Relaxed surfaces of Sr3P2O (R-3c)

Miller indices refer to the conventional cell with roughly a = 7.2 Å, c = 19.0 Å. A slab's termination, or an adsorbate's site, needn't be the most stable one. Unless it was free, the lattice is the bulk crystal's, which may come from another functional.

A (10-14) slab (6 O, 12 P and 18 Sr atoms), relaxed in r2SCAN:
36
Lattice="7.2245 0 0 0 10.4728 0 0 0 25.9518" pbc="T T F"
Sr 1.42 1.176 7.966
Sr 5.804 6.412 7.966
P 0.053 3.821 8.113
P 7.171 9.057 8.113
Sr 4.353 3.199 9.226
Sr 2.871 8.436 9.226
O 3.36 0.848 9.373
O 3.865 6.084 9.373
P 7.163 2.679 10.057
P 0.062 7.915 10.057
Sr 5.719 0.032 10.476
Sr 1.506 5.268 10.476
Sr 2.1 1.127 11.607
Sr 5.124 6.364 11.607
P 3.605 3.773 12.076
P 3.62 9.01 12.076
O 0 0.505 12.976
Sr 6.464 3.124 12.976
O 0 5.742 12.976
Sr 0.761 8.36 12.976
P 3.605 2.474 13.876
P 3.62 7.71 13.876
Sr 2.1 5.12 14.345
Sr 5.124 10.356 14.345
Sr 1.506 0.979 15.475
Sr 5.719 6.216 15.475
P 7.163 3.569 15.895
P 0.062 8.805 15.895
O 3.865 0.163 16.579
O 3.36 5.4 16.579
Sr 4.353 3.048 16.726
Sr 2.871 8.284 16.726
P 0.053 2.427 17.839
P 7.171 7.663 17.839
Sr 1.42 5.072 17.986
Sr 5.804 10.308 17.986

A (11-20) slab (6 O, 12 P and 18 Sr atoms), relaxed in r2SCAN:
36
Lattice="7.582 0 0 0.6982 10.4495 0 0 0 25.4766" pbc="T T F"
Sr 1.722 0.524 7.993
Sr 6.209 4.701 7.993
P 7.165 7.275 8.921
P 1.465 8.399 8.921
P 6.818 2 9.031
P 1.113 3.225 9.031
Sr 4.315 7.837 9.198
O 4.389 5.23 9.48
O 4.241 10.444 9.48
Sr 3.966 2.612 10.042
Sr 1.896 5.755 10.316
Sr 6.733 9.919 10.316
Sr 5.804 5.699 11.475
Sr 2.825 9.975 11.475
Sr 0.175 2.612 11.95
P 3.372 7.246 12.56
P 5.257 8.429 12.56
O 0 0 12.738
O 0.349 5.225 12.738
P 3.023 2.021 12.917
P 4.908 3.204 12.917
Sr 0.524 7.837 13.527
Sr 5.455 0.474 14.001
Sr 2.476 4.751 14.001
Sr 1.547 0.53 15.16
Sr 6.384 4.695 15.16
Sr 4.315 7.837 15.435
O 4.04 0.006 15.997
O 3.892 5.219 15.997
Sr 3.966 2.612 16.279
P 7.167 7.225 16.445
P 1.462 8.449 16.445
P 6.816 2.05 16.556
P 1.115 3.175 16.556
Sr 2.071 5.749 17.484
Sr 6.558 9.925 17.484

A (0001) slab (8 O, 16 P and 24 Sr atoms), relaxed in r2SCAN with the first 18 atoms held:
48
Lattice="7.2245 0 0 0 12.5131 0 0 0 28.0632" pbc="T T F"
P 3.612 2.086 11.972
P 0 8.342 11.972
O 0 0 12.449
O 3.612 6.257 12.449
P 0 4.171 12.925
P 3.612 10.428 12.925
Sr 5.038 0.385 14.032
Sr 1.426 1.701 14.032
Sr 4.372 4.171 14.032
Sr 1.426 6.641 14.032
Sr 5.038 7.958 14.032
Sr 0.76 10.428 14.032
P 0 4.171 15.138
P 3.612 10.428 15.138
O 3.612 2.086 15.615
O 0 8.342 15.615
P 0 0 16.091
P 3.612 6.257 16.091
Sr 0.832 6.303 8.019
Sr 5.322 3.714 8.076
Sr 4.701 9.191 8.109
P 3.752 6.305 8.468
P 5.114 0.744 8.742
O 7.175 4.603 9.375
P 3.549 2.025 9.708
P 0.076 8.627 9.712
O 3.785 10.093 9.901
Sr 2.426 11.925 10.583
Sr 2.218 4.545 10.79
Sr 5.744 5.999 10.902
Sr 6.542 1.971 11.045
Sr 2.833 8.213 10.973
Sr 5.826 10.913 10.978
Sr 2.93 0.115 17.018
Sr 2.214 3.685 17.086
Sr 6.446 6.386 17.09
Sr 2.132 8.599 17.162
Sr 5.83 10.054 17.274
Sr 6.039 2.674 17.48
O 0.173 4.506 18.162
P 7.162 0.06 18.355
P 3.688 5.972 18.352
O 3.562 9.995 18.688
P 1.502 1.342 19.321
P 0.139 8.294 19.596
Sr 1.088 5.407 19.954
Sr 4.445 8.296 20.044
Sr 1.709 10.885 19.987

A (10-11) slab (8 O, 16 P and 24 Sr atoms), relaxed in r2SCAN with the first 14 atoms held:
48
Lattice="7.582 0 0 -0.6982 12.7038 0 0 0 27.285" pbc="T T F"
O 7.233 4.298 12.157
O 3.093 10.65 12.157
Sr 4.975 3.034 13.017
Sr 0.835 9.386 13.017
P 4.192 5.946 13.296
P 0.051 12.298 13.296
Sr 1.184 2.602 13.643
Sr 4.626 8.954 13.643
P 6.483 0.595 13.989
P 2.343 6.947 13.989
Sr 7.058 6.014 14.268
Sr 2.918 12.366 14.268
O 3.442 2.243 15.128
O 6.884 8.595 15.128
Sr 5.549 0.262 7.847
P 2.783 10.961 8.119
Sr 3.024 4.413 8.324
P 5.63 3.197 8.488
Sr -0.167 10.24 8.488
O 6.7 12.449 9.432
O 3.466 6.168 9.614
Sr 3.283 8.606 9.823
P 4.62 1.959 10.122
P 0.365 7.874 10.21
Sr -0.105 2.094 10.47
Sr 1.747 12.274 10.545
Sr 5.702 5.791 10.565
P 2.714 2.704 10.869
P 6.137 8.906 10.98
Sr 5.247 11.676 11.273
Sr 1.849 5.591 11.416
Sr 3.143 4.835 15.99
Sr 6.762 10.945 15.979
P 3.861 10.24 16.27
P 0.29 3.866 16.372
Sr 1.421 8.384 16.638
Sr 5.403 1.839 16.73
Sr 1.475 1.294 16.946
P 6.012 4.806 17.109
P 2.316 11.52 17.136
Sr 4.932 7.519 17.413
O 2.636 6.593 17.644
O 6.706 12.435 17.983
P 3.589 0.359 18.753
Sr 0.751 5.87 18.81
Sr 4.975 11.069 18.911
P 7.046 8.747 19.069
Sr 0.666 11.35 19.53
